Relaxed crystal structures

TiIrSb (P4/nmm), relaxed in r2SCAN:
{"group": "P4/nmm", "origin": 2, "cell": {"a": 4.044, "c": 6.541}, "sites": [["Ir", "2a", 0.75, 0.25, 0], ["Ti", "2c", 0.25, 0.25, 0.2929], ["Sb", "2c", 0.25, 0.25, 0.7134]]}

YPtSb (F-43m), relaxed in PBEsol:
{"group": "F-43m", "cell": {"a": 6.529}, "sites": [["Y", "4a", 0, 0, 0], ["Pt", "4c", 0.25, 0.25, 0.25], ["Sb", "4b", 0.5, 0.5, 0.5]]}
